Relaxed point defects in Cu2HgSnTeS3 (Cm)

Each is one defect in a periodic cell, named by the atoms that it adds and removes. Nearby atoms may have rearranged, and its site needn't be the most stable one. Unless it was free, the lattice is the bulk crystal's, which may come from another functional.

Au in place of one Hg atom (AuCu12Hg5S18Sn6Te6, charge -1), loosely relaxed in r2SCAN:
48
Lattice="-3.9764 -8.1271 5.6616 3.9764 -8.1271 -5.6616 8.2226 -4.0635 5.6567" pbc="T T T"
Te 4.191 -8.156 -1.501
S 4.071 -12.192 -1.441
Cu 4.053 -10.309 -0.123
Cu 4.062 -5.995 -0.095
Cu 4.095 -13.971 -0.022
Cu 0.038 -9.936 0.012
Cu 8.097 -10.043 0.114
Cu 0.04 -1.803 0.062
S 6.086 -14.297 1.104
S 2.02 -14.111 1.069
S 10.141 -14.128 1.112
S 2.059 -10.228 1.065
S 6.033 -10.107 1.14
S 6.054 -6.192 1.125
S 2.049 -6.052 1.069
S 10.128 -10.278 1.154
S 2.011 -2.1 1.163
Sn 1.93 -12.168 2.608
Hg 2.09 -8.126 2.623
Sn 5.98 -8.15 2.642
Sn 1.924 -4.055 2.557
Sn 5.856 -16.24 2.65
Hg 6.198 -12.228 2.699
Sn 10.147 -12.222 2.696
Au 2.731 -15.577 2.778
S 0.101 -12.204 4.276
S 8.241 -12.183 4.271
S 4.134 -8.116 4.271
Te 8.055 -16.248 4.363
Te 4.028 -12.17 4.405
Te -0.009 -8.141 4.403
Te 8.091 -8.106 4.382
Te 4.005 -4.072 4.356
S 4.182 -16.295 4.479
Cu 8.21 -10.345 5.648
Cu 8.166 -18.488 5.654
Cu 4.16 -14.378 5.739
Cu 0.031 -10.402 5.7
Cu 4.144 -9.914 5.692
Cu 4.133 -6.283 5.652
S 6.213 -14.121 6.812
S 6.166 -10.248 6.784
S 2.088 -10.065 6.793
Hg 6.282 -16.279 8.343
Hg 2.197 -12.2 8.331
Sn 6.092 -12.179 8.325
Hg 6.245 -8.11 8.336
S 4.237 -12.195 9.944

One interstitial H atom (Cu12HHg6S18Sn6Te6, charge +1), loosely relaxed in r2SCAN:
49
Lattice="-3.9764 -8.1271 5.6616 3.9764 -8.1271 -5.6616 8.2226 -4.0635 5.6567" pbc="T T T"
S 4.079 -12.166 -1.431
Te 3.968 -8.116 -1.302
Cu 4.119 -13.975 -0.062
Cu 4.063 -10.355 -0.038
Cu 0.038 -9.888 0.01
Cu 4.031 -5.863 -0.042
Cu 0.019 -1.774 0
Cu 8.153 -9.997 0.06
S 6.12 -14.316 1.039
S 2.058 -14.097 1.023
S 2.055 -2.186 1.03
S 10.168 -14.133 1.085
S 2.038 -10.261 1.09
S 10.175 -10.256 1.104
S 6.087 -10.1 1.092
S 6.003 -6.214 1.133
S 2.023 -6.034 1.088
Hg 1.837 -16.264 2.361
Sn 6.121 -16.302 2.483
Sn 1.941 -12.206 2.609
Hg 6.257 -12.236 2.607
Sn 10.06 -12.209 2.624
Sn 6.012 -8.182 2.635
Hg 2.148 -8.147 2.63
Sn 1.943 -4.094 2.604
S 4.1 -16.562 4.003
S 0.107 -12.198 4.233
S 4.168 -8.166 4.247
Te 4.091 -12.217 4.319
S 8.23 -12.163 4.26
Te 8.096 -16.202 4.368
Te 0.027 -8.118 4.385
Te 8.113 -8.092 4.38
Te 4.061 -4.071 4.353
H 4.163 -15.25 4.465
Cu 8.216 -18.446 5.614
Cu 0.122 -10.381 5.594
Cu 8.214 -10.338 5.636
Cu 4.231 -9.972 5.637
Cu 4.184 -6.327 5.595
Cu 4.111 -13.947 6.178
S 2.159 -10.139 6.7
S 6.235 -14.115 6.841
S 6.198 -10.236 6.774
Hg 6.267 -16.318 8.329
Hg 2.256 -12.2 8.334
Sn 6.134 -12.148 8.327
Hg 6.279 -8.117 8.304
S 4.273 -12.162 9.93

One interstitial H atom (Cu12HHg6S18Sn6Te6, charge -1), relaxed in r2SCAN:
49
Lattice="-3.9764 -8.1271 5.6616 3.9764 -8.1271 -5.6616 8.2226 -4.0635 5.6567" pbc="T T T"
Hg 5.999 -8.132 -2.914
S 4.14 -12.165 -1.308
Te 3.828 -8.052 -1.306
Cu 4.074 -10.273 -0.031
Cu 8.182 -9.909 0.023
Cu 4.04 -5.832 -0.018
Cu 4.078 -13.995 0.072
Cu -0.029 -6.205 0.119
S 2.016 -14.141 1.12
S 2.013 -10.28 1.066
S 10.191 -10.167 1.104
S 6.105 -10.077 1.094
S 6.082 -6.167 1.103
S 2.032 -5.956 1.133
S 2.002 -2.111 1.143
S 6.073 -14.28 1.17
Sn 9.953 -12.353 2.429
Hg -1.707 -12.2 2.525
Sn 6 -16.251 2.643
Sn 1.962 -12.196 2.629
Hg 2.067 -8.165 2.554
Sn 6.042 -8.138 2.599
Sn 1.991 -4.04 2.688
Hg 6.368 -12.113 2.772
Hg -1.878 -4.12 2.87
S 4.104 -8.222 4.141
Te 8.281 -8.197 4.177
S 4.145 -16.251 4.254
S 0.149 -12.113 4.305
Te 8.086 -16.196 4.414
Te 4.088 -12.197 4.353
S 8.312 -12.05 4.375
Te -0.01 -8.072 4.371
Te 4.098 -4.083 4.465
Cu 8.214 -18.481 5.64
Cu 4.136 -14.422 5.639
Cu 8.225 -13.918 5.639
Cu 3.977 -6.42 5.575
Cu 8.266 -5.993 5.552
Cu 0.063 -10.282 5.689
Cu 4.129 -9.972 5.66
H 6.239 -7.923 5.78
S 6.153 -6.72 6.4
S 6.172 -14.101 6.753
S 6.122 -10.263 6.847
S 2.104 -10.076 6.797
Hg 2.216 -12.224 8.335
Sn 6.07 -12.222 8.315
S 4.245 -12.207 9.976

One interstitial H atom (Cu12HHg6S18Sn6Te6, atomic moments summing to 0.7 μB), loosely relaxed in r2SCAN:
49
Lattice="-3.9764 -8.1271 5.6616 3.9764 -8.1271 -5.6616 8.2226 -4.0635 5.6567" pbc="T T T"
S 4.072 -12.143 -1.466
Te 3.983 -8.122 -1.32
Cu 4.094 -13.956 -0.104
Cu 4.028 -5.868 -0.061
Cu 4.062 -10.359 -0.035
Cu 0.021 -9.904 0.012
Cu -0.005 -1.799 0.022
Cu 8.133 -10.021 0.102
S 6.111 -14.16 0.961
S 2.063 -14.11 1.023
S 2.051 -2.172 1.028
S 10.151 -14.137 1.094
S 10.167 -10.264 1.113
S 2.039 -10.241 1.095
S 6.065 -10.104 1.105
S 5.988 -6.211 1.123
S 2.026 -6.03 1.087
Hg 1.924 -16.255 2.393
Sn 6.088 -16.274 2.39
Sn 1.963 -12.205 2.597
Hg 6.303 -12.231 2.59
Sn 10.056 -12.214 2.638
Sn 5.998 -8.175 2.628
Hg 2.174 -8.141 2.628
Sn 1.96 -4.082 2.602
S 4.08 -16.568 4.089
S 0.111 -12.206 4.207
Te 4.12 -12.241 4.298
S 8.236 -12.161 4.293
S 4.175 -8.167 4.274
Te 4.097 -4.055 4.325
Te 8.068 -16.215 4.399
Te 0.05 -8.127 4.39
Te 8.101 -8.097 4.375
H 4.183 -15.25 4.48
Cu 8.208 -18.46 5.634
Cu 0.12 -10.413 5.599
Cu 8.21 -10.334 5.649
Cu 4.226 -10.005 5.628
Cu 4.179 -6.307 5.591
Cu 4.103 -13.951 6.191
S 2.163 -10.246 6.653
S 6.194 -10.233 6.787
S 6.226 -14.108 6.854
Hg 6.263 -16.315 8.327
Hg 2.294 -12.188 8.301
Hg 6.219 -8.108 8.336
Sn 6.134 -12.14 8.351
S 4.276 -12.178 9.961

One interstitial O atom (Cu12Hg6OS18Sn6Te6, charge -2), loosely relaxed in r2SCAN:
49
Lattice="-3.9764 -8.1271 5.6616 3.9764 -8.1271 -5.6616 8.2226 -4.0635 5.6567" pbc="T T T"
S 3.999 -12.183 -1.479
Te 4.016 -8.105 -1.278
Cu 8.176 -9.978 -0.151
Cu 3.934 -13.934 -0.029
Cu 4.09 -10.391 -0.046
Cu 0.04 -9.867 0.041
Cu 0.057 -6.307 0.004
Cu 4.114 -5.843 -0.008
Cu 0.016 -1.777 -0.018
Cu -0.028 -14.548 0.061
S 6.146 -10.11 1.025
S 6.178 -6.165 1.046
S 1.976 -14.218 1.139
S 5.882 -14.177 1.146
S 10.247 -14.07 1.127
S 2.074 -10.268 1.119
S 10.123 -10.285 1.13
S 2.061 -5.981 1.089
S 1.977 -2.104 1.118
Sn 6.369 -16.257 2.459
Sn 6.039 -8.144 2.5
Sn 1.989 -12.239 2.643
Hg 2.143 -8.128 2.622
Sn 1.945 -4.054 2.642
Hg 6.131 -12.202 2.714
Sn 10.116 -12.199 2.656
Hg 2.31 -16.298 2.755
S 4.222 -8.097 4.085
S 4.352 -16.253 4.196
S 0.076 -12.193 4.221
S 8.251 -12.185 4.259
Te 8.076 -8.123 4.339
Te 0.019 -8.128 4.393
Te 4.035 -11.991 4.465
Te 4.004 -4.228 4.456
Te 8.044 -16.275 4.664
Cu 4.23 -14.379 5.517
Cu -0.015 -10.407 5.658
Cu 4.196 -9.758 5.857
Cu 4.181 -6.435 5.879
S 6.197 -14.13 6.778
S 6.282 -10.326 6.788
S 1.925 -10.208 6.814
O 4.108 -8.119 7.012
Hg 6.261 -16.287 8.281
Sn 6.123 -12.216 8.303
Hg 2.115 -12.223 8.352
Hg 6.07 -8.151 8.407
S 4.244 -12.193 9.886

One interstitial O atom (Cu12Hg6OS18Sn6Te6), loosely relaxed in r2SCAN:
49
Lattice="-3.9764 -8.1271 5.6616 3.9764 -8.1271 -5.6616 8.2226 -4.0635 5.6567" pbc="T T T"
S 4.228 -12.169 -1.5
Te 3.95 -7.986 -1.195
Te 7.99 -12.203 -1.134
Cu 4.102 -13.95 -0.107
Cu 4.14 -10.375 -0.094
Cu 8.138 -9.889 -0.003
Cu 3.928 -5.755 0.147
S 2.054 -14.16 1.008
S 2.072 -10.236 1.018
S 6.072 -14.329 1.107
S 10.179 -10.261 1.076
S 6.108 -10.07 1.113
S 6.137 -6.239 1.115
O 3.836 -4.067 1.102
S 10.146 -14.153 1.187
S 1.822 -6.203 1.182
S 1.797 -1.946 1.155
Sn 2.239 -4.075 2.427
Sn 1.978 -12.203 2.478
Sn 6.021 -16.259 2.625
Hg 6.14 -12.228 2.627
Sn 10.078 -12.162 2.644
Sn 6.031 -8.149 2.646
Hg 6.009 -4.073 2.642
Hg 2.086 -16.173 2.703
Hg 2.119 -8.261 2.724
Hg -1.831 -4.123 2.746
S 0.117 -12.171 4.026
S 4.166 -16.248 4.241
S 8.186 -12.18 4.208
Te 3.998 -12.17 4.339
S 4.188 -8.111 4.28
Te 8.13 -16.253 4.35
Te 8.142 -8.113 4.391
Te -0.031 -8.243 4.46
Cu 8.227 -18.524 5.594
Cu 4.159 -14.426 5.62
Cu 8.239 -13.985 5.582
Cu 8.115 -10.397 5.623
Cu 8.076 -5.794 5.599
Cu 4.163 -9.92 5.652
Cu 4.176 -6.346 5.732
Cu -0.069 -10.479 5.826
S 6.188 -14.126 6.698
S 6.146 -10.27 6.805
S 2.145 -10.035 6.764
Hg 6.233 -16.257 8.228
Sn 6.084 -12.243 8.286
S 4.185 -12.175 9.828

One interstitial O atom (Cu12Hg6OS18Sn6Te6, charge -1, atomic moments summing to 0.9 μB), loosely relaxed in r2SCAN:
49
Lattice="-3.9764 -8.1271 5.6616 3.9764 -8.1271 -5.6616 8.2226 -4.0635 5.6567" pbc="T T T"
Hg 6.049 -8.242 -2.962
S 4.082 -12.165 -1.653
Te 3.905 -8.257 -1.239
Cu 4.07 -5.868 -0.179
Cu 8.111 -9.928 0.003
Cu 3.98 -13.896 0.19
Cu 3.906 -10.482 0.163
S 2.047 -6.026 0.987
S 2.071 -2.096 0.994
S 6.14 -14.369 1.116
S 10.095 -10.257 1.125
S 1.76 -10.077 1.14
S 6.098 -10.009 1.095
S 6.025 -6.2 1.078
S 1.806 -14.317 1.168
O 3.874 -12.184 1.154
Sn 2.229 -12.194 2.408
Sn 1.945 -4.064 2.453
Sn 6.005 -16.279 2.634
Hg 5.971 -12.178 2.645
Sn 10.028 -12.226 2.606
Sn 6.006 -8.112 2.617
Hg -1.82 -12.223 2.737
Hg 2.061 -8.057 2.685
S 0.248 -12.168 4.146
S 8.132 -12.177 4.152
S 4.151 -8.104 4.23
S 4.151 -16.258 4.255
Te 8.112 -8.12 4.332
Te 3.983 -4.038 4.311
Te 8.124 -16.256 4.371
Te -0.069 -7.97 4.425
Te 3.99 -12.193 4.547
Cu 0.148 -10.336 5.511
Cu 8.097 -18.539 5.636
Cu 8.041 -13.937 5.58
Cu 8.22 -10.39 5.58
Cu 4.14 -9.869 5.649
Cu 4.156 -6.277 5.619
Cu 8.233 -5.853 5.582
Cu 4.118 -14.489 5.697
S 6.188 -10.263 6.716
S 6.182 -5.989 6.691
S 6.116 -14.168 6.807
S 2.104 -10.061 6.753
Hg 6.231 -8.136 8.222
Hg 2.158 -12.214 8.262
Sn 6.097 -12.181 8.278
S 4.202 -12.181 9.848

One interstitial B atom (BCu12Hg6S18Sn6Te6, charge +3), loosely relaxed in r2SCAN:
49
Lattice="-3.9764 -8.1271 5.6616 3.9764 -8.1271 -5.6616 8.2226 -4.0635 5.6567" pbc="T T T"
S 3.986 -12.273 -1.351
Te 3.952 -8.243 -1.255
Cu 4.196 -5.955 -0.086
Cu 4.089 -10.491 0.037
Cu 4.084 -14.013 0.076
Cu 8.146 -9.958 0.078
B 1.305 -4.393 0.318
S 1.768 -2.708 0.839
S 2.003 -14.145 1.074
S 10.152 -14.096 1.145
S 2.026 -10.257 1.091
S 6.093 -10.197 1.094
S 10.196 -10.198 1.105
S 6.138 -6.248 1.127
S 2.058 -5.87 1.064
S 6.077 -14.335 1.163
Hg -1.698 -12.133 2.5
Sn 5.819 -8.261 2.532
Sn 2.028 -12.212 2.596
Sn 10.093 -12.12 2.63
Sn 6.033 -16.302 2.654
Hg 6.223 -12.285 2.732
Hg 2.199 -15.766 2.977
Hg 2.067 -8.682 3.039
Sn 2.012 -4.104 2.985
Te 8.155 -7.87 4.106
S 0.174 -12.247 4.23
S 4.228 -16.295 4.34
S 8.26 -11.993 4.28
S 4.153 -8.072 4.32
Te 8.131 -16.118 4.4
Te 4.071 -12.192 4.41
Te -0.134 -8.13 4.485
Te 4.195 -4.083 4.515
Cu 8.185 -10.026 5.513
Cu 7.985 -5.668 5.488
Cu 8.21 -18.384 5.612
Cu 8.239 -13.825 5.606
Cu 0.111 -10.435 5.606
Cu 4.134 -9.921 5.622
Cu 4.201 -14.432 5.67
Cu 4.136 -6.316 5.797
S 6.229 -14.072 6.724
S 6.185 -10.188 6.71
S 2.086 -10.096 6.764
Hg 2.197 -12.217 8.245
Sn 6.121 -12.141 8.246
Hg 6.228 -8.157 8.267
S 4.243 -12.018 9.828

One interstitial B atom (BCu12Hg6S18Sn6Te6, charge +1), loosely relaxed in r2SCAN:
49
Lattice="-3.9764 -8.1271 5.6616 3.9764 -8.1271 -5.6616 8.2226 -4.0635 5.6567" pbc="T T T"
Hg 6.286 -8.64 -2.773
Te 3.998 -7.978 -1.389
S 3.837 -12.103 -0.544
Cu 8.12 -10.022 -0.135
Cu 4.45 -10.002 -0.036
Cu 4.171 -5.844 0.114
Cu 4.204 -14.235 0.186
B 2.49 -12.103 0.571
S 2.014 -2 0.928
S 10.146 -10.285 0.954
S 2.053 -6.076 0.959
S 6.139 -6.191 1.141
S 6.165 -14.352 1.186
S 1.856 -13.739 1.206
S 6.265 -10.027 1.224
S 1.868 -10.506 1.303
Sn 1.407 -4.032 2.288
Hg -1.381 -4.047 2.356
Sn 10.107 -12.247 2.479
Sn 6.124 -16.313 2.625
Hg 6.186 -12.197 2.645
Sn 6.04 -8.081 2.694
Hg 5.907 -4.041 2.733
Hg 2.159 -7.55 2.932
Sn 1.766 -12.186 3.148
Te 8.443 -16.277 4.019
S 8.295 -12.294 4.158
Te 3.586 -4.075 4.177
S 4.305 -16.24 4.293
S 4.175 -8.171 4.294
S -0.188 -12.182 4.445
Te -0.076 -8.109 4.373
Te 8.185 -8.142 4.381
Te 4.108 -12.218 4.475
Cu 7.988 -18.433 5.286
Cu 8.203 -14.158 5.482
Cu 8.283 -10.495 5.517
Cu 8.21 -5.794 5.515
Cu 4.098 -6.267 5.558
Cu 4.2 -14.46 5.727
Cu 0.142 -10.33 5.686
Cu 4.157 -9.962 5.721
S 6.141 -5.938 6.53
S 6.242 -10.338 6.612
S 6.278 -14.215 6.7
S 2.114 -10.092 6.756
Hg 6.161 -16.359 8.12
Sn 6.078 -12.209 8.161
S 4.173 -12.19 9.721

One interstitial B atom (BCu12Hg6S18Sn6Te6, charge -1), loosely relaxed in r2SCAN:
49
Lattice="-3.9764 -8.1271 5.6616 3.9764 -8.1271 -5.6616 8.2226 -4.0635 5.6567" pbc="T T T"
Hg 6.139 -8.467 -3.061
B 4.085 -12.564 -1.812
Te 3.99 -8.198 -1.365
Cu 3.959 -14.14 -0.19
S 4.566 -12.028 -0.221
Cu 4.152 -5.896 -0.189
Cu 8.086 -9.886 0.015
Cu 3.924 -9.947 0.488
S 2.106 -6.184 0.86
S 2.052 -2.297 0.999
S 6.058 -14.493 1.128
S 1.959 -14.318 1.122
S 10.129 -10.297 1.069
S 6.088 -6.154 1.051
S 1.775 -10.256 1.169
S 6.131 -9.939 1.267
Sn 1.925 -12.3 2.522
Sn 1.878 -4.341 2.487
Sn 6.026 -16.394 2.649
Hg 6.199 -12.343 2.598
Sn 10.061 -12.255 2.569
Hg 2.178 -8.075 2.604
Sn 6.041 -7.996 2.684
Hg -1.657 -3.921 2.772
S 4.136 -16.272 4.22
S 0.096 -12.204 4.155
S 8.208 -12.247 4.19
Te 8.123 -16.326 4.319
Te 4.023 -12.168 4.258
Te -0.054 -8.178 4.262
S 4.151 -8.095 4.258
Te 8.144 -8.168 4.397
Te 3.961 -4.032 4.365
Cu 8.074 -14.056 5.548
Cu 8.197 -18.555 5.63
Cu 4.114 -14.404 5.553
Cu 8.18 -10.465 5.62
Cu 0.121 -10.417 5.599
Cu 4.156 -9.937 5.597
Cu 8.205 -5.891 5.591
Cu 4.091 -6.272 5.654
S 6.1 -14.2 6.715
S 6.141 -10.303 6.696
S 2.121 -10.135 6.703
S 6.142 -6.041 6.695
Sn 6.024 -12.209 8.183
Hg 6.248 -16.322 8.254
Hg 2.106 -12.217 8.331
S 4.231 -12.227 9.869

One interstitial B atom (BCu12Hg6S18Sn6Te6, atomic moments summing to 0.7 μB), loosely relaxed in r2SCAN:
49
Lattice="-3.9764 -8.1271 5.6616 3.9764 -8.1271 -5.6616 8.2226 -4.0635 5.6567" pbc="T T T"
Hg 6.234 -8.688 -2.786
Te 3.989 -8.046 -1.321
S 3.841 -12.128 -0.63
Cu 8.088 -10.015 -0.11
Cu 4.182 -5.846 0.074
Cu 4.092 -14.26 0.237
Cu 4.256 -10.042 0.185
B 2.499 -12.195 0.485
S 2.068 -6.073 0.924
S 2.019 -1.992 0.883
S 1.856 -13.892 1.018
S 10.145 -10.272 0.963
S 6.147 -6.192 1.148
S 6.112 -14.339 1.159
S 6.21 -10.043 1.248
S 1.891 -10.62 1.27
Hg -1.467 -4.042 2.289
Sn 1.379 -4.029 2.284
Sn 10.13 -12.223 2.49
Sn 6.057 -16.28 2.642
Hg 6.2 -12.259 2.693
Sn 6.059 -8.09 2.699
Hg 5.956 -4.063 2.771
Hg 2.216 -7.548 2.886
Sn 1.84 -12.41 3.118
Te 8.391 -16.264 3.991
S 8.324 -12.294 4.166
Te 3.624 -4.022 4.175
S 4.238 -16.212 4.317
Te -0.027 -8.111 4.311
S 4.202 -8.098 4.323
S -0.126 -12.144 4.45
Te 8.189 -8.119 4.37
Te 4.157 -12.121 4.549
Cu 8.109 -18.387 5.409
Cu 8.204 -14.174 5.479
Cu 8.279 -10.475 5.51
Cu 8.207 -5.747 5.481
Cu 4.083 -6.162 5.558
Cu 4.21 -14.406 5.716
Cu 0.151 -10.282 5.679
Cu 4.142 -9.844 5.768
S 6.14 -5.856 6.511
S 6.226 -10.386 6.57
S 6.289 -14.258 6.714
S 2.104 -10.064 6.788
Sn 6.097 -12.238 8.148
Hg 6.254 -16.376 8.168
S 4.211 -12.118 9.73

One interstitial B atom (BCu12Hg6S18Sn6Te6, charge +2, atomic moments summing to 0.7 μB), loosely relaxed in r2SCAN:
49
Lattice="-3.9764 -8.1271 5.6616 3.9764 -8.1271 -5.6616 8.2226 -4.0635 5.6567" pbc="T T T"
S 3.994 -12.264 -1.255
Te 3.964 -8.233 -1.286
Cu 4.147 -5.928 -0.137
Cu 4.081 -14.056 0.107
Cu 4.063 -10.432 0.069
Cu 8.149 -9.942 0.079
B 1.38 -4.4 0.265
S 1.772 -2.728 0.841
S 6.089 -6.193 1.038
S 1.989 -14.139 1.088
S 10.17 -14.142 1.149
S 2.001 -10.235 1.094
S 6.084 -10.167 1.058
S 10.202 -10.196 1.111
S 2.052 -5.875 1.05
S 6.073 -14.336 1.184
Hg -1.711 -12.095 2.475
Sn 5.809 -8.202 2.525
Sn 2.041 -12.195 2.593
Sn 10.094 -12.144 2.605
Sn 6.032 -16.303 2.655
Hg 6.226 -12.213 2.686
Hg 2.223 -15.782 2.956
Hg 2.087 -8.634 3.031
Sn 2.022 -4.105 3.048
Te 8.169 -7.94 4.102
S 0.176 -12.218 4.187
S 4.232 -16.282 4.343
S 8.27 -12.018 4.262
Te 8.174 -16.144 4.381
Te 4.079 -12.17 4.393
S 4.117 -8.084 4.364
Te -0.141 -8.151 4.49
Te 4.25 -4.084 4.573
Cu 8.201 -10.056 5.513
Cu 7.999 -5.714 5.479
Cu 8.207 -18.405 5.614
Cu 8.232 -13.852 5.587
Cu 0.078 -10.459 5.635
Cu 4.185 -14.416 5.668
Cu 4.105 -9.924 5.688
Cu 4.135 -6.33 5.807
S 6.217 -14.051 6.706
S 6.188 -10.178 6.716
S 2.044 -10.106 6.789
Hg 2.164 -12.291 8.234
Sn 6.097 -12.129 8.246
Hg 6.335 -8.157 8.309
S 4.224 -12.042 9.833

One interstitial P atom (Cu12Hg6PS18Sn6Te6, charge -3), loosely relaxed in r2SCAN:
49
Lattice="-3.9764 -8.1271 5.6616 3.9764 -8.1271 -5.6616 8.2226 -4.0635 5.6567" pbc="T T T"
P 2.217 -13.077 -1.382
Te 4.137 -8.375 -1.359
S 3.83 -12.385 -0.285
Cu 4.185 -5.999 -0.229
Cu 8.106 -10.047 -0.031
Cu -0.032 -14.816 0.199
Cu 0.069 -9.612 0.177
Cu 3.978 -10.193 0.384
Cu 4.043 -14.554 0.601
S 10.079 -13.851 0.794
S 2.119 -5.906 0.858
S 2.066 -2.098 0.896
S 6.141 -6.252 0.997
S 10.068 -10.292 1.161
S 6.131 -10.115 1.192
S 6.199 -14.55 1.258
S 1.996 -9.811 1.437
S 1.879 -14.689 1.457
Sn 1.829 -12.251 2.195
Sn 1.338 -4.02 2.4
Hg 5.816 -4.071 2.461
Sn 6.007 -8.124 2.595
Sn 6.707 -16.575 2.727
Hg 6.203 -12.433 2.692
Sn 10.175 -12.183 2.652
Hg 2.136 -7.568 2.729
Hg 2.672 -16.758 2.812
S 0.166 -12.297 4.09
Te 3.91 -12.233 4.133
S 8.266 -12.146 4.206
Te 3.685 -4.026 4.166
S 4.584 -16.335 4.335
S 4.193 -8.103 4.261
Te 8.114 -7.982 4.305
Te 0.006 -8.136 4.37
Te 8.341 -16.224 5.403
Cu 4.23 -14.403 5.535
Cu 0.095 -10.504 5.454
Cu 4.091 -10.039 5.511
Cu 4.006 -6.204 5.52
Cu 8.287 -5.63 5.527
Cu 8.246 -10.273 5.555
S 6.144 -10.228 6.538
S 2.059 -10.168 6.575
S 6.15 -13.951 6.788
Hg 6.442 -7.562 8.033
Hg 6.307 -16.126 8.255
Sn 6.081 -11.924 8.269
S 4.075 -12.061 9.682

One interstitial P atom (Cu12Hg6PS18Sn6Te6, charge -1), loosely relaxed in r2SCAN:
49
Lattice="-3.9764 -8.1271 5.6616 3.9764 -8.1271 -5.6616 8.2226 -4.0635 5.6567" pbc="T T T"
S 4.129 -12.261 -1.354
Te 3.927 -8.166 -1.358
Cu 0.131 -9.852 -0.105
Cu 4.064 -10.384 -0.045
Cu 8.105 -9.989 -0.032
Cu 4.031 -5.939 -0.041
Cu 4.231 -14.023 0.093
Cu -0.003 -1.933 0.403
S 6.068 -6.321 0.932
S 2.066 -14.007 1.148
S 2.044 -10.21 1.09
S 6.078 -10.129 1.064
S 2.011 -5.984 1.061
S 6.216 -14.234 1.153
S 10.08 -14.235 1.256
S 9.949 -10.064 1.327
S 2.068 -2.233 1.26
Sn 5.962 -8.134 2.531
Hg 2.11 -16.162 2.598
Sn 6.045 -16.24 2.577
Sn 10.052 -12.174 2.555
Sn 1.897 -12.113 2.638
Hg 1.811 -8.054 2.585
Hg 6.209 -12.156 2.698
Hg -1.883 -4.476 2.684
Sn 2.048 -4.162 2.74
S 4.037 -8.003 4.048
P -2.25 -7.194 4.037
S 4.161 -16.345 4.144
S 8.275 -12.097 4.235
S 0.055 -12.22 4.26
Te 8.073 -7.915 4.322
Te 4.317 -4.084 4.3
Te 8.157 -16.197 4.36
Te 4.002 -12.162 4.364
Te -0.058 -8.25 4.609
Cu 4.122 -14.543 5.482
Cu 8.323 -10.2 5.461
Cu 4.05 -9.734 5.48
Cu 4.204 -6.313 5.601
Cu 0.076 -10.542 5.785
Cu 7.977 -18.171 5.98
S 6.186 -10.078 6.336
S 6.244 -14.136 6.473
S 2.122 -9.971 6.685
Sn 5.205 -12.098 7.475
Hg 2.585 -12.282 8.29
Hg 6.279 -15.773 8.365
S 4.371 -12.109 10.722

One interstitial P atom (Cu12Hg6PS18Sn6Te6, charge +1), loosely relaxed in r2SCAN:
49
Lattice="-3.9764 -8.1271 5.6616 3.9764 -8.1271 -5.6616 8.2226 -4.0635 5.6567" pbc="T T T"
S 4.101 -12.219 -1.375
Te 3.971 -8.133 -1.36
Cu 0.076 -14.21 -0.059
Cu 4.088 -10.368 -0.059
Cu 4.079 -5.888 -0.093
Cu 4.091 -14.037 -0.002
Cu 8.139 -9.868 -0.01
Cu 0.087 -9.791 -0.034
Cu -0.083 -2.267 0.529
S 6.112 -6.176 0.971
S 2.064 -6.028 1.043
S 6.072 -14.297 1.115
S 2.063 -10.185 1.06
S 10.137 -10.106 1.093
S 6.094 -10.024 1.063
S 9.984 -14.209 1.226
S 2.099 -14.009 1.163
S 2.111 -2.25 1.258
Sn 10.113 -12.123 2.53
Hg 6.006 -4.169 2.521
Sn 6.001 -16.276 2.566
Sn 1.975 -12.068 2.638
Hg 6.197 -12.148 2.594
Hg 2.037 -8.097 2.635
Sn 6.004 -8.079 2.575
Hg 2.174 -16.218 2.654
Hg -1.842 -4.221 2.666
Sn 1.986 -4.21 2.696
S 8.271 -12.128 4.148
S 4.2 -16.223 4.229
S 0.1 -12.175 4.207
S 4.135 -8.051 4.161
Te 8.158 -16.107 4.333
Te 8.173 -7.998 4.261
Te 4.083 -12.101 4.356
Te -0.08 -8.147 4.363
Te 4.066 -4.045 4.456
Cu 8.352 -10.291 5.452
S -3.559 -8.289 5.496
Cu 4.201 -14.39 5.552
Cu 0.07 -10.425 5.648
Cu 4.169 -9.818 5.568
Cu 4.085 -6.34 5.634
S 6.293 -10.084 6.518
S 6.241 -13.999 6.627
S 2.114 -10.024 6.664
Sn 6.234 -11.981 8.063
Hg 6.347 -16.018 8.225
P 4.126 -11.551 9.391

One interstitial P atom (Cu12Hg6PS18Sn6Te6, charge -2, atomic moments summing to 0.8 μB), loosely relaxed in r2SCAN:
49
Lattice="-3.9764 -8.1271 5.6616 3.9764 -8.1271 -5.6616 8.2226 -4.0635 5.6567" pbc="T T T"
Te 4.129 -8.365 -1.361
P 2.24 -12.999 -1.337
S 3.845 -12.336 -0.237
Te 0.173 -12.135 -0.211
Cu 4.179 -5.998 -0.231
Cu 8.119 -10.049 -0.054
Cu -0.014 -14.818 0.206
Cu 0.133 -9.585 0.198
Cu 3.96 -10.145 0.438
Cu 4.031 -14.519 0.588
S 2.125 -5.934 0.859
S 2.052 -2.11 0.89
S 6.135 -6.242 0.984
S 10.083 -10.28 1.132
S 6.188 -14.551 1.241
S 6.142 -10.11 1.185
S 1.893 -14.699 1.466
S 1.989 -9.832 1.474
Sn 1.819 -12.282 2.274
Hg 5.802 -4.077 2.449
Sn 1.341 -4.041 2.39
Sn 10.174 -12.183 2.628
Sn 5.991 -8.112 2.581
Sn 6.674 -16.585 2.723
Hg 6.176 -12.421 2.663
Hg 2.635 -16.806 2.828
Hg 2.134 -7.543 2.75
S 0.143 -12.269 4.121
Te 3.905 -12.233 4.152
S 8.265 -12.165 4.177
S 4.182 -8.113 4.247
Te 3.678 -4.038 4.157
S 4.562 -16.333 4.31
Te -0.016 -8.115 4.345
Te 8.125 -8.012 4.334
Cu 4.225 -14.413 5.521
Cu 0.089 -10.454 5.464
Cu 4.095 -10.034 5.508
Cu 4.004 -6.217 5.495
Cu 8.287 -5.621 5.512
Cu 8.248 -10.325 5.559
S 6.103 -5.744 6.449
S 6.142 -10.233 6.545
S 2.062 -10.17 6.572
S 6.165 -13.98 6.751
Hg 6.485 -7.58 8.001
Sn 6.084 -11.976 8.233
Hg 6.306 -16.138 8.27
S 4.086 -12.051 9.664
